Relaxed structures: I4/mmm PbF4(001) on Pnma YF3(010)

3 cells of PbF4(001) on 2 of YF3(010), with [100] along [001]; the film is strained by +1.4% and −0.8% in the plane and +0.1% along its normal. The learned potential PET-MAD placed the film on the substrate, for up to three pairs of terminations. DFT then relaxed up to 6 Å on each side of the interface, with the rest of the substrate held and the rest of the film rigid, and the same atoms of each slab alone.

The interface (132 F, 15 Pb and 24 Y atoms), relaxed in r2SCAN+rVV10:
171
Lattice="4.3396 0 0 0 12.7395 0 0 0 53.76" pbc="T T F"
F 3.741 1.006 6.77
F 2.769 4.191 6.77
F 3.741 7.376 6.77
F 2.769 10.561 6.77
F 1.725 0.131 7.994
Y 2.512 2.375 8.038
F 0.448 3.318 7.994
Y 3.999 5.559 8.037
F 1.725 6.501 7.994
Y 2.512 8.745 8.038
F 0.448 9.688 7.994
Y 3.999 11.929 8.037
F 3.79 1.052 9.354
F 2.72 4.237 9.356
F 3.79 7.422 9.354
F 2.72 10.607 9.356
F 1.651 2.14 10.189
F 0.52 5.327 10.189
F 1.651 8.51 10.189
F 0.52 11.697 10.189
Y 0.273 0.836 11.481
F 3.97 3.051 11.49
Y 1.893 4.021 11.481
F 2.541 6.234 11.49
Y 0.273 7.206 11.481
F 3.97 9.421 11.49
Y 1.893 10.391 11.481
F 2.541 12.603 11.49
F 1.659 2.127 12.769
F 0.511 5.311 12.769
F 1.659 8.496 12.769
F 0.511 11.681 12.769
F 3.829 1.058 13.632
F 2.68 4.243 13.632
F 3.829 7.428 13.632
F 2.68 10.613 13.632
F 1.801 0.134 14.909
Y 2.441 2.351 14.909
F 0.369 3.319 14.909
Y 4.068 5.535 14.909
F 1.801 6.504 14.909
Y 2.441 8.72 14.909
F 0.369 9.689 14.909
Y 4.068 11.905 14.909
F 3.829 1.058 16.187
F 2.68 4.243 16.187
F 3.829 7.428 16.187
F 2.68 10.613 16.187
F 1.659 2.127 17.049
F 0.511 5.311 17.049
F 1.659 8.496 17.049
F 0.511 11.681 17.049
Y 0.272 0.834 18.327
F 3.97 3.051 18.327
Y 1.898 4.019 18.327
F 2.539 6.236 18.327
Y 0.272 7.204 18.327
F 3.97 9.42 18.327
Y 1.898 10.389 18.327
F 2.539 12.605 18.327
F 1.659 2.127 19.604
F 0.511 5.311 19.604
F 1.659 8.496 19.604
F 0.511 11.681 19.604
F 3.829 1.058 20.467
F 2.68 4.243 20.467
F 3.829 7.428 20.467
F 2.68 10.613 20.467
F 1.798 0.134 21.747
Y 2.453 2.344 21.736
F 0.372 3.325 21.747
Y 4.054 5.548 21.732
F 1.794 6.516 21.747
Y 2.443 8.732 21.761
F 0.371 9.699 21.755
Y 4.061 11.906 21.765
F 3.826 1.05 23.047
F 2.667 4.239 22.999
F 3.822 7.434 23.035
F 2.683 10.609 23.057
F 1.633 2.119 23.87
F 0.5 5.323 23.869
F 1.619 8.508 23.907
F 0.547 11.694 23.915
Y 1.833 4.009 25.097
F 2.588 6.216 25.123
Y 0.349 0.834 25.214
F 3.904 3.091 25.176
Y 0.309 7.18 25.19
F 3.877 9.415 25.2
Y 1.835 10.371 25.234
F 2.631 12.64 25.223
F 1.586 2.317 26.471
F 0.692 5.308 26.496
F 1.469 8.536 26.492
F 0.669 11.789 26.499
F 3.704 1.3 27.407
F 3.435 7.083 27.377
F 2.968 10.518 27.486
F 3.361 4.175 28.782
Pb 3.397 2.043 29.208
F 1.297 6.255 29.198
Pb 3.489 6.318 29.193
F 1.241 2.159 29.282
F 0.893 10.546 29.398
Pb 3.058 10.543 29.454
F 3.23 8.428 29.618
F 3.128 12.67 29.565
F 3.402 6.041 31.142
F 3.362 2.298 31.164
F 1.131 4.195 31.251
F 1.058 8.392 31.254
F 1.021 12.72 31.254
F 3.12 10.569 31.429
F 1.06 2.068 33.221
Pb 1.06 4.192 33.221
F 3.23 4.191 33.221
F 1.06 6.315 33.221
Pb 1.06 8.438 33.221
F 3.23 8.438 33.221
F 1.06 10.561 33.221
Pb 1.06 12.685 33.221
F 3.23 12.684 33.221
F 3.23 2.068 35.09
F 3.23 6.315 35.09
F 3.23 10.561 35.09
F 1.06 4.191 35.202
F 1.06 8.438 35.202
F 1.06 12.684 35.202
F 1.06 2.068 37.071
Pb 3.23 2.068 37.071
F 3.23 4.192 37.071
F 1.06 6.315 37.071
Pb 3.23 6.315 37.071
F 3.23 8.438 37.071
F 1.06 10.561 37.071
Pb 3.23 10.561 37.071
F 3.23 12.685 37.071
F 1.06 4.192 38.94
F 1.06 8.438 38.94
F 1.06 12.685 38.94
F 3.23 2.068 39.051
F 3.23 6.315 39.051
F 3.23 10.561 39.051
F 1.06 2.068 40.921
Pb 1.06 4.192 40.921
F 3.23 4.191 40.921
F 1.06 6.315 40.921
Pb 1.06 8.438 40.921
F 3.23 8.438 40.921
F 1.06 10.561 40.921
Pb 1.06 12.685 40.921
F 3.23 12.684 40.921
F 3.238 2.071 42.947
F 1.062 4.195 42.893
F 3.238 6.317 42.947
F 1.062 8.441 42.893
F 3.238 10.564 42.947
F 1.062 12.688 42.893
Pb 3.228 2.069 44.916
Pb 3.228 6.315 44.916
Pb 3.228 10.562 44.916
F 1.058 2.062 44.953
F 3.225 4.191 44.957
F 1.058 6.309 44.953
F 3.225 8.438 44.957
F 1.058 10.555 44.953
F 3.225 12.684 44.957
F 3.221 2.066 46.872
F 3.221 6.313 46.872
F 3.221 10.559 46.872

The strained slab of I4/mmm PbF4(001) alone (60 F and 15 Pb atoms), relaxed in r2SCAN+rVV10:
75
Lattice="4.3396 0 0 0 12.7395 0 0 0 33.6" pbc="T T F"
F 3.24 2.026 7.105
F 3.231 6.356 7.083
F 3.249 10.595 7.127
F 1.069 2.083 9.02
F 3.237 4.2 8.968
F 1.063 6.319 9.001
Pb 3.232 6.324 9.038
F 3.239 8.449 9.032
F 1.076 10.567 9.042
Pb 3.239 2.077 9.059
Pb 3.246 10.571 9.082
F 3.24 12.694 9.079
F 3.238 2.109 11.029
F 1.067 4.203 11.005
F 3.233 6.305 11.008
F 1.067 8.44 11.006
F 1.067 12.697 11.006
F 3.243 10.558 11.052
F 1.066 2.076 12.979
Pb 1.066 4.2 12.978
F 3.236 4.199 12.978
F 1.066 6.323 12.979
Pb 1.066 8.446 12.978
F 3.236 8.446 12.978
F 1.066 10.569 12.979
Pb 1.066 12.693 12.978
F 3.236 12.693 12.978
F 3.236 2.076 14.847
F 3.236 6.323 14.847
F 3.236 10.569 14.847
F 1.066 4.199 14.959
F 1.066 8.446 14.959
F 1.066 12.692 14.959
F 1.066 2.076 16.828
Pb 3.236 2.076 16.828
F 3.236 4.2 16.828
F 1.066 6.323 16.828
Pb 3.236 6.323 16.828
F 3.236 8.446 16.828
F 1.066 10.569 16.828
Pb 3.236 10.569 16.828
F 3.236 12.693 16.828
F 1.066 4.2 18.697
F 1.066 8.446 18.697
F 1.066 12.693 18.697
F 3.236 2.076 18.809
F 3.236 6.323 18.809
F 3.236 10.569 18.809
F 1.066 2.076 20.678
Pb 1.066 4.2 20.678
F 3.236 4.199 20.678
F 1.066 6.323 20.678
Pb 1.066 8.446 20.678
F 3.236 8.446 20.678
F 1.066 10.569 20.678
Pb 1.066 12.693 20.678
F 3.236 12.693 20.678
F 3.244 2.079 22.704
F 1.069 4.203 22.65
F 3.244 6.325 22.704
F 1.069 8.45 22.65
F 3.244 10.572 22.704
F 1.069 12.696 22.65
F 1.064 2.07 24.71
Pb 3.235 2.077 24.674
F 3.232 4.199 24.715
F 1.064 6.317 24.71
Pb 3.235 6.323 24.674
F 3.232 8.446 24.715
F 1.064 10.563 24.71
Pb 3.235 10.57 24.674
F 3.232 12.692 24.715
F 3.227 2.074 26.63
F 3.227 6.321 26.63
F 3.227 10.567 26.63
